Relaxed structures from a DFT study of an adlayer of BH on Rh(211)

They can include metastable forms and reference structures, such as a clean host or a free molecule. Learned potentials proposed many of the starting structures, and made any amorphous part.

A slab (B18H18Rh72), relaxed in rev-vdW-DF2 with the first 36 atoms held:
108
Lattice="10.4379 0 0 -2.0876 10.227 0 0 0 25" pbc="T T F"
Rh 9.394 0.852 6
Rh 7.307 2.557 6
Rh 5.219 4.261 6
Rh 3.131 5.966 6
Rh 1.044 7.67 6
Rh -1.044 9.375 6
Rh 3.479 0 6.778
Rh 1.392 1.704 6.778
Rh -0.696 3.409 6.778
Rh 7.654 5.114 6.778
Rh 5.567 6.818 6.778
Rh 3.479 8.523 6.778
Rh 5.915 0.852 7.556
Rh 3.827 2.557 7.556
Rh 1.74 4.261 7.556
Rh -0.348 5.966 7.556
Rh 8.002 7.67 7.556
Rh 5.915 9.375 7.556
Rh 0 0 8.334
Rh 8.35 1.704 8.334
Rh 6.263 3.409 8.334
Rh 4.175 5.114 8.334
Rh 2.088 6.818 8.334
Rh 0 8.523 8.334
Rh 2.436 0.852 9.112
Rh 0.348 2.557 9.112
Rh 8.698 4.261 9.112
Rh 6.611 5.966 9.112
Rh 4.523 7.67 9.112
Rh 2.436 9.375 9.112
Rh 6.959 0 9.89
Rh 4.871 1.704 9.89
Rh 2.783 3.409 9.89
Rh 0.696 5.114 9.89
Rh -1.392 6.818 9.89
Rh 6.959 8.523 9.89
Rh 9.38 0.835 10.628
Rh 7.292 2.539 10.628
Rh 5.205 4.244 10.628
Rh 3.117 5.948 10.628
Rh 1.03 7.653 10.628
Rh -1.058 9.357 10.628
Rh 3.479 -0.001 11.441
Rh 1.391 1.704 11.441
Rh -0.696 3.408 11.441
Rh 7.654 5.113 11.441
Rh 5.566 6.817 11.441
Rh 3.479 8.522 11.441
Rh 5.905 0.84 12.195
Rh 3.817 2.544 12.195
Rh 1.729 4.249 12.195
Rh -0.358 5.953 12.195
Rh 7.992 7.658 12.195
Rh 5.904 9.362 12.195
Rh 0.024 0.029 13.029
Rh 8.374 1.734 13.03
Rh 6.287 3.438 13.03
Rh 4.199 5.143 13.029
Rh 2.112 6.847 13.029
Rh 0.024 8.552 13.029
Rh 2.417 0.83 13.857
Rh 0.33 2.534 13.858
Rh 8.68 4.239 13.858
Rh 6.592 5.943 13.858
Rh 4.505 7.647 13.857
Rh 2.417 9.352 13.858
B 9.226 0.647 14.622
B 7.138 2.351 14.622
B 5.051 4.056 14.622
B 2.964 5.76 14.622
B 0.876 7.465 14.622
B -1.212 9.169 14.622
Rh 7.003 0.054 14.694
Rh 4.915 1.759 14.694
Rh 2.828 3.463 14.694
Rh 0.741 5.168 14.694
Rh -1.347 6.873 14.694
Rh 7.003 8.577 14.694
B 3.016 1.565 15.695
B 0.93 3.27 15.695
B 9.28 4.975 15.695
B 7.193 6.679 15.695
B 5.104 8.383 15.695
B 3.016 10.087 15.695
H 9.507 0.99 15.843
H 7.419 2.694 15.843
H 5.332 4.399 15.843
H 3.244 6.103 15.843
H 1.156 7.808 15.843
H -0.932 9.513 15.843
B 6.536 1.613 16.098
B 4.449 3.317 16.098
B 2.361 5.022 16.098
B 0.273 6.726 16.097
B 8.623 8.431 16.098
B 6.536 10.136 16.098
H 2.708 1.186 16.791
H 0.62 2.891 16.791
H 8.971 4.596 16.791
H 6.884 6.3 16.791
H 4.795 8.004 16.791
H 2.708 9.709 16.792
H 6.583 1.671 17.289
H 4.495 3.374 17.289
H 2.407 5.078 17.289
H 0.319 6.782 17.289
H 8.669 8.487 17.289
H 6.583 10.193 17.289

A slab (B18H18Rh72), relaxed in rev-vdW-DF2 with the first 36 atoms held:
108
Lattice="10.4379 0 0 -2.0876 10.227 0 0 0 25" pbc="T T F"
Rh 9.394 0.852 6
Rh 7.307 2.557 6
Rh 5.219 4.261 6
Rh 3.131 5.966 6
Rh 1.044 7.67 6
Rh -1.044 9.375 6
Rh 3.479 0 6.778
Rh 1.392 1.704 6.778
Rh -0.696 3.409 6.778
Rh 7.654 5.114 6.778
Rh 5.567 6.818 6.778
Rh 3.479 8.523 6.778
Rh 5.915 0.852 7.556
Rh 3.827 2.557 7.556
Rh 1.74 4.261 7.556
Rh -0.348 5.966 7.556
Rh 8.002 7.67 7.556
Rh 5.915 9.375 7.556
Rh 0 0 8.334
Rh 8.35 1.704 8.334
Rh 6.263 3.409 8.334
Rh 4.175 5.114 8.334
Rh 2.088 6.818 8.334
Rh 0 8.523 8.334
Rh 2.436 0.852 9.112
Rh 0.348 2.557 9.112
Rh 8.698 4.261 9.112
Rh 6.611 5.966 9.112
Rh 4.523 7.67 9.112
Rh 2.436 9.375 9.112
Rh 6.959 0 9.89
Rh 4.871 1.704 9.89
Rh 2.783 3.409 9.89
Rh 0.696 5.114 9.89
Rh -1.392 6.818 9.89
Rh 6.959 8.523 9.89
Rh 9.386 0.843 10.634
Rh 7.296 2.544 10.634
Rh 5.212 4.251 10.634
Rh 3.129 5.955 10.625
Rh 1.038 7.663 10.633
Rh -1.054 9.37 10.625
Rh 1.395 1.703 11.421
Rh 5.565 6.821 11.421
Rh 3.471 8.517 11.431
Rh 1.388 10.217 11.431
Rh 9.731 3.412 11.451
Rh 7.66 5.104 11.451
Rh 5.906 0.841 12.198
Rh 3.821 2.547 12.196
Rh 1.735 4.254 12.19
Rh -0.352 5.961 12.185
Rh 7.997 7.664 12.19
Rh 5.906 9.366 12.196
Rh 0.045 0.037 13.024
Rh 8.384 1.746 13.024
Rh 6.296 3.45 13.024
Rh 4.202 5.165 13.024
Rh 2.087 6.849 13.043
Rh 0.03 8.528 13.043
Rh 2.439 0.825 13.941
Rh 0.364 2.519 13.914
Rh 6.571 5.974 13.914
Rh 4.497 7.669 13.941
Rh 2.433 9.371 13.944
Rh 8.65 4.203 14.138
Rh 7.003 0.061 14.648
B 9.173 0.562 14.611
Rh 4.921 1.76 14.648
B 7.108 2.314 14.647
Rh 2.817 3.461 14.649
B 4.979 3.986 14.611
Rh 0.72 5.144 14.617
B 2.886 5.698 14.624
Rh -1.366 6.848 14.617
Rh 7.003 8.566 14.649
B -1.256 9.081 14.624
B 0.862 7.448 14.715
B 3.713 0.297 15.536
B 1.657 1.95 15.527
B 5.754 7.127 15.527
B 3.724 8.811 15.536
B -0.37 3.498 15.572
B 7.677 5.451 15.572
H 9.466 0.908 15.849
H 5.259 4.342 15.849
H 1.172 7.827 15.816
H 7.367 2.631 15.897
H 3.156 6.052 15.865
H -0.963 9.416 15.865
B -0.877 5.317 15.981
B 6.493 1.56 16.093
B 4.403 3.282 16.083
B 2.285 4.997 16.075
B 8.615 8.352 16.075
B 6.51 10.084 16.083
H 3.483 0.002 16.678
H 1.437 1.635 16.666
H -0.516 3.012 16.663
H 7.229 5.21 16.663
H 5.489 6.849 16.666
H 3.481 8.526 16.678
H -0.891 5.301 17.181
H 6.479 1.543 17.287
H 4.403 3.28 17.276
H 2.204 5.005 17.265
H 8.639 8.274 17.265
H 6.509 10.084 17.276

A slab (B18H18Rh72), relaxed in rev-vdW-DF2 with the first 36 atoms held:
108
Lattice="10.4379 0 0 -2.0876 10.227 0 0 0 25" pbc="T T F"
Rh 9.394 0.852 6
Rh 7.307 2.557 6
Rh 5.219 4.261 6
Rh 3.131 5.966 6
Rh 1.044 7.67 6
Rh -1.044 9.375 6
Rh 3.479 0 6.778
Rh 1.392 1.704 6.778
Rh -0.696 3.409 6.778
Rh 7.654 5.114 6.778
Rh 5.567 6.818 6.778
Rh 3.479 8.523 6.778
Rh 5.915 0.852 7.556
Rh 3.827 2.557 7.556
Rh 1.74 4.261 7.556
Rh -0.348 5.966 7.556
Rh 8.002 7.67 7.556
Rh 5.915 9.375 7.556
Rh 0 0 8.334
Rh 8.35 1.704 8.334
Rh 6.263 3.409 8.334
Rh 4.175 5.114 8.334
Rh 2.088 6.818 8.334
Rh 0 8.523 8.334
Rh 2.436 0.852 9.112
Rh 0.348 2.557 9.112
Rh 8.698 4.261 9.112
Rh 6.611 5.966 9.112
Rh 4.523 7.67 9.112
Rh 2.436 9.375 9.112
Rh 6.959 0 9.89
Rh 4.871 1.704 9.89
Rh 2.783 3.409 9.89
Rh 0.696 5.114 9.89
Rh -1.392 6.818 9.89
Rh 6.959 8.523 9.89
Rh 9.376 0.836 10.629
Rh 7.29 2.54 10.632
Rh 5.206 4.246 10.632
Rh 3.121 5.951 10.628
Rh 1.028 7.654 10.624
Rh -1.056 9.361 10.63
Rh 3.478 0.003 11.441
Rh 1.391 1.705 11.441
Rh -0.683 3.397 11.41
Rh 3.479 8.522 11.438
Rh 7.655 5.105 11.457
Rh 5.578 6.806 11.46
Rh 5.903 0.842 12.193
Rh 3.813 2.545 12.199
Rh 1.736 4.253 12.19
Rh -0.351 5.954 12.209
Rh 7.991 7.662 12.197
Rh 5.905 9.36 12.196
Rh 0.011 0.043 13.026
Rh 8.368 1.756 13.036
Rh 6.272 3.432 13.048
Rh 4.205 5.143 13.038
Rh 2.118 6.861 13.015
Rh 0.016 8.549 13.022
Rh 8.699 4.295 13.793
Rh 4.505 7.649 13.837
Rh 2.398 0.826 13.855
Rh 0.312 2.568 13.861
Rh 2.405 9.349 13.856
Rh 6.596 5.928 14.039
B 9.205 0.661 14.617
B 7.081 2.288 14.61
B 5.04 4.062 14.645
B 2.937 5.741 14.61
B 0.861 7.46 14.63
B -1.21 9.186 14.609
Rh 6.979 0.042 14.684
Rh 4.88 1.754 14.696
Rh 2.803 3.457 14.695
Rh 0.76 5.195 14.663
Rh -1.324 6.902 14.749
Rh 6.993 8.607 14.705
B 8.028 5.201 15.503
B 2.97 1.566 15.698
B 0.869 3.341 15.698
B 5.077 8.363 15.677
B 2.993 10.091 15.696
H 9.475 1.024 15.838
H 7.378 2.643 15.83
H 3.236 6.092 15.827
H 1.186 7.808 15.844
H -0.931 9.577 15.814
H 5.293 4.387 15.88
B 7.214 6.845 15.884
B 6.504 1.588 16.102
B 4.417 3.307 16.108
B 2.336 5.027 16.096
B 0.319 6.718 16.104
B 8.647 8.494 16.103
B 6.519 10.166 16.096
H 8.001 4.565 16.526
H 2.658 1.188 16.795
H 0.545 2.985 16.801
H 4.751 7.997 16.772
H 2.686 9.701 16.789
H 6.877 6.72 17.029
H 6.549 1.646 17.294
H 4.452 3.348 17.301
H 2.4 5.082 17.288
H 0.36 6.736 17.297
H -1.717 8.592 17.292
H 6.556 10.214 17.289

A slab (B20H20Rh72), relaxed in rev-vdW-DF2 with the first 36 atoms held:
112
Lattice="10.4379 0 0 -2.0876 10.227 0 0 0 25" pbc="T T F"
Rh 9.394 0.852 6
Rh 7.307 2.557 6
Rh 5.219 4.261 6
Rh 3.131 5.966 6
Rh 1.044 7.67 6
Rh -1.044 9.375 6
Rh 3.479 0 6.778
Rh 1.392 1.704 6.778
Rh -0.696 3.409 6.778
Rh 7.654 5.114 6.778
Rh 5.567 6.818 6.778
Rh 3.479 8.523 6.778
Rh 5.915 0.852 7.556
Rh 3.827 2.557 7.556
Rh 1.74 4.261 7.556
Rh -0.348 5.966 7.556
Rh 8.002 7.67 7.556
Rh 5.915 9.375 7.556
Rh 0 0 8.334
Rh 8.35 1.704 8.334
Rh 6.263 3.409 8.334
Rh 4.175 5.114 8.334
Rh 2.088 6.818 8.334
Rh 0 8.523 8.334
Rh 2.436 0.852 9.112
Rh 0.348 2.557 9.112
Rh 8.698 4.261 9.112
Rh 6.611 5.966 9.112
Rh 4.523 7.67 9.112
Rh 2.436 9.375 9.112
Rh 6.959 0 9.89
Rh 4.871 1.704 9.89
Rh 2.783 3.409 9.89
Rh 0.696 5.114 9.89
Rh -1.392 6.818 9.89
Rh 6.959 8.523 9.89
Rh 9.388 0.839 10.631
Rh 7.298 2.546 10.628
Rh 5.207 4.248 10.627
Rh 3.124 5.96 10.634
Rh 1.032 7.66 10.63
Rh -1.052 9.363 10.63
Rh 1.373 1.709 11.439
Rh -0.692 3.398 11.445
Rh 7.654 5.108 11.409
Rh 5.556 6.82 11.444
Rh 1.403 10.222 11.431
Rh 3.48 8.517 11.462
Rh 5.915 0.839 12.191
Rh 3.815 2.55 12.21
Rh 1.73 4.256 12.192
Rh -0.346 5.954 12.203
Rh 7.995 7.668 12.199
Rh 5.904 9.367 12.192
Rh 0.024 0.022 13.036
Rh 8.382 1.735 13.019
Rh 6.272 3.428 13.021
Rh 4.194 5.12 13.029
Rh 2.108 6.858 13.021
Rh 0.029 8.567 13.02
Rh 2.442 0.879 13.824
Rh 8.684 4.277 13.863
Rh 6.63 5.951 13.855
Rh 4.507 7.63 13.975
Rh 2.427 9.356 13.957
Rh 0.323 2.555 14.08
B 9.242 0.644 14.616
B 7.101 2.325 14.584
B 5.021 3.983 14.627
B 2.961 5.768 14.597
B 0.84 7.45 14.628
B -1.29 9.071 14.608
Rh 7.027 0.068 14.681
Rh 4.913 1.75 14.747
Rh 0.749 5.215 14.749
Rh -1.344 6.875 14.662
Rh 6.992 8.567 14.735
Rh 2.863 3.481 14.77
B 3.499 0.208 15.471
B 1.673 1.78 15.528
B 7.873 5.391 15.482
B 5.819 6.876 15.501
B -0.696 3.751 15.552
H 9.506 0.993 15.847
H 7.417 2.686 15.801
H 5.362 4.351 15.845
H 3.269 6.166 15.799
H -0.972 9.445 15.834
H 1.109 7.829 15.859
B 5.111 8.549 15.862
B 3.2 10.13 15.862
B 1.116 3.523 16.028
B 6.57 1.648 16.099
B 4.497 3.328 16.138
B 2.421 5.116 16.116
B 0.231 6.779 16.111
B 8.636 8.389 16.109
B 6.57 10.159 16.103
H 0.941 10.084 16.517
H 1.435 1.238 16.573
H 9.222 3.472 16.6
H 7.597 5.086 16.61
H 5.658 6.327 16.558
H 4.788 8.412 17.006
H 3.133 9.787 17.006
H 0.979 3.361 17.208
H 8.702 0.009 17.295
H 6.663 1.714 17.287
H 4.516 3.359 17.33
H 2.525 5.264 17.297
H 0.249 6.785 17.305
H 8.641 8.411 17.302

A slab (B20H20Rh72), relaxed in rev-vdW-DF2 with the first 36 atoms held:
112
Lattice="10.4379 0 0 -2.0876 10.227 0 0 0 25" pbc="T T F"
Rh 9.394 0.852 6
Rh 7.307 2.557 6
Rh 5.219 4.261 6
Rh 3.131 5.966 6
Rh 1.044 7.67 6
Rh -1.044 9.375 6
Rh 3.479 0 6.778
Rh 1.392 1.704 6.778
Rh -0.696 3.409 6.778
Rh 7.654 5.114 6.778
Rh 5.567 6.818 6.778
Rh 3.479 8.523 6.778
Rh 5.915 0.852 7.556
Rh 3.827 2.557 7.556
Rh 1.74 4.261 7.556
Rh -0.348 5.966 7.556
Rh 8.002 7.67 7.556
Rh 5.915 9.375 7.556
Rh 0 0 8.334
Rh 8.35 1.704 8.334
Rh 6.263 3.409 8.334
Rh 4.175 5.114 8.334
Rh 2.088 6.818 8.334
Rh 0 8.523 8.334
Rh 2.436 0.852 9.112
Rh 0.348 2.557 9.112
Rh 8.698 4.261 9.112
Rh 6.611 5.966 9.112
Rh 4.523 7.67 9.112
Rh 2.436 9.375 9.112
Rh 6.959 0 9.89
Rh 4.871 1.704 9.89
Rh 2.783 3.409 9.89
Rh 0.696 5.114 9.89
Rh -1.392 6.818 9.89
Rh 6.959 8.523 9.89
Rh 9.385 0.841 10.627
Rh 7.297 2.545 10.627
Rh 5.213 4.254 10.634
Rh 3.122 5.954 10.627
Rh 1.034 7.659 10.627
Rh -1.05 9.368 10.634
Rh -0.693 3.412 11.407
Rh 3.482 8.526 11.407
Rh 3.465 0.002 11.452
Rh 1.397 1.69 11.452
Rh 7.64 5.115 11.452
Rh 5.572 6.804 11.452
Rh 5.902 0.852 12.202
Rh 3.82 2.548 12.193
Rh 1.742 4.249 12.202
Rh -0.361 5.965 12.202
Rh 7.995 7.661 12.194
Rh 5.917 9.362 12.202
Rh 0.014 0.025 13.028
Rh 8.384 1.746 13.002
Rh 6.284 3.428 13.028
Rh 4.189 5.138 13.028
Rh 2.121 6.859 13.003
Rh 0.022 8.541 13.029
Rh 0.336 2.571 13.866
Rh 8.715 4.252 13.866
Rh 4.511 7.685 13.866
Rh 2.453 9.366 13.866
Rh 2.41 0.822 14.097
Rh 6.586 5.935 14.098
B 9.156 0.596 14.606
B 7.103 2.272 14.605
B 5.044 4.047 14.606
B 2.894 5.71 14.606
B 0.84 7.385 14.606
B -1.219 9.159 14.605
Rh 7.004 0.056 14.655
Rh 0.742 5.169 14.655
Rh 4.941 1.765 14.754
Rh 2.829 3.49 14.754
Rh -1.322 6.878 14.754
Rh 7.003 8.603 14.754
B -0.469 3.687 15.488
B 3.706 8.801 15.488
B 3.794 0.059 15.553
B 1.387 2.025 15.553
B 7.97 5.172 15.554
B 5.561 7.138 15.554
H 9.432 0.995 15.831
H 7.439 2.622 15.831
H 5.354 4.427 15.814
H 3.169 6.109 15.832
H 1.176 7.736 15.832
H -0.909 9.539 15.814
B 3.2 1.788 16.026
B 7.374 6.901 16.026
B 6.591 1.578 16.106
B 4.504 3.385 16.12
B 2.315 5.069 16.106
B 0.328 6.691 16.106
B 8.678 8.498 16.12
B 6.49 10.182 16.106
H 0.864 1.753 16.602
H 9.713 3.373 16.617
H 7.807 4.605 16.602
H 5.038 6.865 16.602
H 3.45 8.488 16.618
H 1.543 9.72 16.601
H 3.064 1.623 17.206
H 7.239 6.735 17.206
H 6.596 1.607 17.299
H 4.613 3.518 17.304
H 2.343 5.08 17.299
H 0.333 6.72 17.299
H -1.652 8.631 17.303
H 6.518 10.194 17.299

A slab (B20H20Rh72), relaxed in rev-vdW-DF2 with the first 36 atoms held:
112
Lattice="10.4379 0 0 -2.0876 10.227 0 0 0 25" pbc="T T F"
Rh 9.394 0.852 6
Rh 7.307 2.557 6
Rh 5.219 4.261 6
Rh 3.131 5.966 6
Rh 1.044 7.67 6
Rh -1.044 9.375 6
Rh 3.479 0 6.778
Rh 1.392 1.704 6.778
Rh -0.696 3.409 6.778
Rh 7.654 5.114 6.778
Rh 5.567 6.818 6.778
Rh 3.479 8.523 6.778
Rh 5.915 0.852 7.556
Rh 3.827 2.557 7.556
Rh 1.74 4.261 7.556
Rh -0.348 5.966 7.556
Rh 8.002 7.67 7.556
Rh 5.915 9.375 7.556
Rh 0 0 8.334
Rh 8.35 1.704 8.334
Rh 6.263 3.409 8.334
Rh 4.175 5.114 8.334
Rh 2.088 6.818 8.334
Rh 0 8.523 8.334
Rh 2.436 0.852 9.112
Rh 0.348 2.557 9.112
Rh 8.698 4.261 9.112
Rh 6.611 5.966 9.112
Rh 4.523 7.67 9.112
Rh 2.436 9.375 9.112
Rh 6.959 0 9.89
Rh 4.871 1.704 9.89
Rh 2.783 3.409 9.89
Rh 0.696 5.114 9.89
Rh -1.392 6.818 9.89
Rh 6.959 8.523 9.89
Rh 9.383 0.846 10.626
Rh 7.291 2.544 10.63
Rh 5.213 4.25 10.629
Rh 3.123 5.952 10.625
Rh 1.034 7.659 10.629
Rh -1.053 9.361 10.628
Rh 1.402 1.703 11.442
Rh 9.739 3.412 11.438
Rh 5.564 6.818 11.45
Rh 3.488 8.514 11.434
Rh 1.373 10.222 11.443
Rh 7.65 5.112 11.458
Rh 5.905 0.841 12.212
Rh 3.821 2.552 12.188
Rh 1.737 4.251 12.189
Rh -0.354 5.956 12.192
Rh 7.988 7.663 12.194
Rh 5.913 9.366 12.189
Rh 0.034 0.035 12.999
Rh 8.356 1.741 13.021
Rh 4.218 5.158 13.011
Rh 2.115 6.849 13.013
Rh -0.005 8.513 13.05
Rh 6.284 3.425 13.052
Rh 0.322 2.524 13.813
Rh 2.433 9.383 13.844
Rh 8.726 4.25 13.902
Rh 6.604 5.989 13.907
Rh 2.409 0.822 13.975
Rh 4.512 7.652 13.988
B 9.233 0.688 14.589
B 7.089 2.282 14.635
B 5.013 4.025 14.593
B 3.013 5.794 14.608
B 0.856 7.418 14.602
B -1.176 9.221 14.63
Rh 7.006 0.066 14.743
Rh 2.817 3.481 14.662
Rh 0.789 5.167 14.673
Rh 7.054 8.638 14.69
Rh 4.909 1.765 14.769
Rh -1.341 6.864 14.839
B 3.683 0.089 15.503
B 7.704 5.152 15.485
B 3.52 8.762 15.495
B 0.907 3.229 15.642
H 9.535 1.061 15.798
H 5.262 4.434 15.809
B -0.916 4.932 15.848
B 7.12 6.892 15.842
H 1.196 7.768 15.818
B 3.001 1.776 15.872
H 7.418 2.651 15.854
H 3.288 6.092 15.854
B 5.313 8.464 15.877
H -0.902 9.573 15.856
B 6.549 1.621 16.14
B 4.441 3.368 16.104
B 2.404 5.044 16.076
B 0.358 6.736 16.123
B 8.676 8.521 16.123
B 6.584 10.22 16.091
H 7.253 4.602 16.457
H 3.044 8.451 16.553
H 1.376 9.782 16.556
H 0.616 2.853 16.741
H 2.621 1.665 17.004
H 9.487 4.566 16.989
H 6.837 6.751 16.997
H 5.233 8.156 17.03
H 8.762 0.079 17.279
H 6.573 1.652 17.333
H 4.497 3.475 17.293
H 2.422 5.058 17.269
H 0.46 6.791 17.311
H -1.742 8.611 17.313

A slab (B20H20Rh72), relaxed in rev-vdW-DF2 with the first 36 atoms held:
112
Lattice="10.4379 0 0 -2.0876 10.227 0 0 0 25" pbc="T T F"
Rh 9.394 0.852 6
Rh 7.307 2.557 6
Rh 5.219 4.261 6
Rh 3.131 5.966 6
Rh 1.044 7.67 6
Rh -1.044 9.375 6
Rh 3.479 0 6.778
Rh 1.392 1.704 6.778
Rh -0.696 3.409 6.778
Rh 7.654 5.114 6.778
Rh 5.567 6.818 6.778
Rh 3.479 8.523 6.778
Rh 5.915 0.852 7.556
Rh 3.827 2.557 7.556
Rh 1.74 4.261 7.556
Rh -0.348 5.966 7.556
Rh 8.002 7.67 7.556
Rh 5.915 9.375 7.556
Rh 0 0 8.334
Rh 8.35 1.704 8.334
Rh 6.263 3.409 8.334
Rh 4.175 5.114 8.334
Rh 2.088 6.818 8.334
Rh 0 8.523 8.334
Rh 2.436 0.852 9.112
Rh 0.348 2.557 9.112
Rh 8.698 4.261 9.112
Rh 6.611 5.966 9.112
Rh 4.523 7.67 9.112
Rh 2.436 9.375 9.112
Rh 6.959 0 9.89
Rh 4.871 1.704 9.89
Rh 2.783 3.409 9.89
Rh 0.696 5.114 9.89
Rh -1.392 6.818 9.89
Rh 6.959 8.523 9.89
Rh 9.381 0.841 10.632
Rh 7.304 2.548 10.628
Rh 5.208 4.248 10.622
Rh 3.125 5.959 10.63
Rh 1.031 7.655 10.626
Rh -1.053 9.368 10.632
Rh 7.645 5.116 11.438
Rh 5.573 6.808 11.442
Rh 3.471 8.524 11.434
Rh 1.409 10.212 11.412
Rh 1.391 1.701 11.462
Rh -0.685 3.393 11.451
Rh 5.914 0.852 12.182
Rh 3.825 2.549 12.201
Rh 1.735 4.256 12.19
Rh -0.359 5.959 12.213
Rh 7.995 7.664 12.19
Rh 5.906 9.362 12.217
Rh 10.431 0.026 13.033
Rh 8.368 1.72 13.042
Rh 6.302 3.464 13.006
Rh 4.201 5.145 13.007
Rh 2.085 6.843 13.027
Rh 0.027 8.557 13.021
Rh 2.427 0.865 13.767
Rh 8.715 4.27 13.84
Rh 4.501 7.688 13.855
Rh 2.407 9.389 13.912
Rh 0.338 2.507 14.098
Rh 6.587 5.964 14.072
Rh 4.915 1.796 14.622
B 7.067 2.288 14.576
B 5.058 4.07 14.624
B 2.922 5.715 14.566
B 0.845 7.446 14.633
B -1.267 9.106 14.561
B 9.179 0.636 14.667
Rh 2.879 3.475 14.715
Rh 6.962 0.062 14.77
Rh 0.744 5.186 14.774
Rh -1.32 6.879 14.757
Rh 6.981 8.63 14.769
B 1.844 1.76 15.512
B -0.679 3.678 15.54
B 7.922 5.18 15.527
B 5.566 7.124 15.541
B 3.629 8.645 15.495
H -0.906 9.529 15.744
B 4.968 0.097 15.813
H 7.346 2.695 15.795
H 3.263 6.107 15.766
H 9.452 1.01 15.899
H 5.351 4.367 15.872
H 1.155 7.829 15.854
B 1.147 3.435 16.001
B 7.384 6.933 16.028
B 6.497 1.669 16.099
B 4.498 3.302 16.085
B 2.437 5.078 16.103
B 0.31 6.772 16.137
B 8.681 8.517 16.108
B 6.509 10.181 16.155
H 1.848 1.101 16.52
H 3.367 8.121 16.546
H 9.297 3.321 16.591
H 7.658 4.65 16.572
H 5.08 6.795 16.59
H 4.515 0.038 16.925
H 1.045 3.25 17.183
H 7.259 6.768 17.208
H 6.548 1.762 17.289
H 4.494 3.284 17.279
H 2.575 5.193 17.285
H 0.327 6.798 17.329
H -1.627 8.676 17.286
H 6.523 10.19 17.348

A slab (B22H22Rh72), relaxed in rev-vdW-DF2 with the first 36 atoms held:
116
Lattice="10.4379 0 0 -2.0876 10.227 0 0 0 25" pbc="T T F"
Rh 9.394 0.852 6
Rh 7.307 2.557 6
Rh 5.219 4.261 6
Rh 3.131 5.966 6
Rh 1.044 7.67 6
Rh -1.044 9.375 6
Rh 3.479 0 6.778
Rh 1.392 1.704 6.778
Rh -0.696 3.409 6.778
Rh 7.654 5.114 6.778
Rh 5.567 6.818 6.778
Rh 3.479 8.523 6.778
Rh 5.915 0.852 7.556
Rh 3.827 2.557 7.556
Rh 1.74 4.261 7.556
Rh -0.348 5.966 7.556
Rh 8.002 7.67 7.556
Rh 5.915 9.375 7.556
Rh 0 0 8.334
Rh 8.35 1.704 8.334
Rh 6.263 3.409 8.334
Rh 4.175 5.114 8.334
Rh 2.088 6.818 8.334
Rh 0 8.523 8.334
Rh 2.436 0.852 9.112
Rh 0.348 2.557 9.112
Rh 8.698 4.261 9.112
Rh 6.611 5.966 9.112
Rh 4.523 7.67 9.112
Rh 2.436 9.375 9.112
Rh 6.959 0 9.89
Rh 4.871 1.704 9.89
Rh 2.783 3.409 9.89
Rh 0.696 5.114 9.89
Rh -1.392 6.818 9.89
Rh 6.959 8.523 9.89
Rh 9.385 0.837 10.623
Rh 7.303 2.545 10.628
Rh 5.21 4.251 10.626
Rh 3.12 5.959 10.628
Rh 1.031 7.659 10.623
Rh -1.048 9.37 10.628
Rh 1.381 1.714 11.432
Rh -0.682 3.398 11.446
Rh 3.466 8.534 11.446
Rh 1.403 10.218 11.432
Rh 7.635 5.109 11.45
Rh 5.566 6.798 11.45
Rh 5.905 0.846 12.206
Rh 3.825 2.554 12.19
Rh 1.736 4.25 12.206
Rh -0.358 5.959 12.206
Rh 7.999 7.666 12.182
Rh 5.91 9.364 12.206
Rh 0.021 0.042 13.022
Rh 8.389 1.712 13.017
Rh 6.265 3.4 13.02
Rh 4.166 5.114 13.02
Rh 2.087 6.858 13.017
Rh 0.037 8.552 13.021
Rh 2.45 0.87 13.713
Rh 8.709 4.248 13.83
Rh 4.508 7.678 13.829
Rh 0.397 2.553 14.039
Rh 2.422 9.423 14.039
Rh 6.589 5.939 14.065
B -1.287 9.076 14.537
B 9.211 0.608 14.628
B 7.173 2.329 14.579
B 5.134 4.157 14.608
B 2.934 5.788 14.579
B 0.841 7.441 14.627
Rh -1.316 6.862 14.74
Rh 6.987 8.606 14.74
Rh 7.036 0.083 14.764
Rh 0.761 5.206 14.764
Rh 4.973 1.853 14.893
Rh 2.909 3.539 14.893
B -0.661 3.654 15.49
B 7.953 5.175 15.526
B 5.567 7.123 15.526
B 3.712 8.606 15.49
B 3.321 0.494 15.627
B 1.908 1.648 15.627
H -0.94 9.502 15.729
H 7.531 2.72 15.779
H 5.489 4.592 15.762
H 3.247 6.218 15.779
H 9.527 0.98 15.851
H 1.143 7.825 15.851
B 5.322 0.084 16.046
B 1.106 3.526 16.046
B 7.39 6.92 16.013
B 6.716 1.71 16.137
B 2.42 5.218 16.137
B 0.299 6.776 16.134
B 8.676 8.495 16.093
B 6.579 10.171 16.134
B 4.656 3.572 16.191
H 1.105 1.245 16.437
H 0.999 9.853 16.437
B 3.442 2.084 16.453
H 9.322 3.262 16.534
H 3.419 8.081 16.534
H 7.708 4.65 16.579
H 5.102 6.778 16.579
H 1.016 3.36 17.226
H 7.258 6.759 17.193
H 3.089 10.19 17.226
H 6.844 1.825 17.319
H 4.898 3.868 17.326
H 2.507 5.366 17.319
H 0.299 6.813 17.327
H -1.634 8.651 17.271
H 6.615 10.179 17.327
H 3.461 2.108 17.649
